Computed properties of LaPdAuGe2 (P4/nmm)

The starting structure is a guess, made by putting other elements into another crystal's structure, and relaxing or resizing it with learned potentials.

The geometry is from r2SCAN (our DFT code, 500 eV cutoff) under symmetry constraints. Single-point runs followed with the hybrid HSE12 (our DFT code). Values from PBEsol (our DFT code) and the machine-learned potential PET-MAD-S 1.6 follow a separate relaxation.

Computing times, on virtual CPUs of a shared AMD EPYC server
Method | k-points | One run
r2SCAN (our DFT code) | 7×7×3 | 36 s on 1 CPU
r2SCAN (VASP) | 7×7×3 | not given
PBEsol (our DFT code) | 7×7×3 | 28 s on 1 CPU
r2SCAN+SOC (our DFT code) | 7×7×3 | 81 s on 2 CPUs
HSE06 (our DFT code) | 7×7×3 | 56 s on 6 CPUs
HSE12 (our DFT code) | 7×7×3 | 59 s on 6 CPUs
PET-MAD-S 1.6 | n/a | under 1 s on 1 CPU
One run is the wall time to compute the 10-atom cell from scratch, at fixed geometry with those k-points, plus any analysis of its bands, orbitals and charges, which differs between methods.

HSE12 tends to make a metal's bands too wide and its moments too large, so a GGA is often nearer to measurement. HSE12 is a refit of the screened hybrid HSE06, with more exact exchange. The density of states is a broadened average over interpolated bands, and can be 20% or more from the value at the Fermi level itself.

The crystal is tetragonal (P4/nmm). Its primitive cell in POSCAR format:
LaPdAuGe2
1.0
4.4387 0 0
0 4.4387 0
0 0 10.2309
Ge Pd La Au
4 2 2 2
Direct
0 0 0.5
0.5 0.5 0.5
0.5 0 0.8569
0 0.5 0.1431
0.5 0 0.6169
0 0.5 0.3831
0.5 0 0.2535
0 0.5 0.7465
0 0 0
0.5 0.5 0

Property | r2SCAN | PBEsol | PET-MAD-S 1.6 | HSE12
Formation energy (eV/atom) | −0.795 | −0.807 | −0.780 | n/a
Volume per atom (Å³) | 20.16 | 19.62 | 20.05 | n/a
Bulk modulus (GPa) | n/a | 116 | 100 | n/a
Density of states at E_F (states/eV per atom) | 0.38 | 0.39 | n/a | 0.30
Shear modulus (GPa) | n/a | 42 | 35 | n/a
Debye temperature from elasticity (K) | n/a | 254 | 234 | n/a
Highest phonon at Γ (cm⁻¹) | n/a | 236 | 225 | n/a

It has no band gap in r2SCAN. It has none in HSE06 or HSE12 either.

At 0 K, PBEsol finds no imaginary vibration at the zone centre.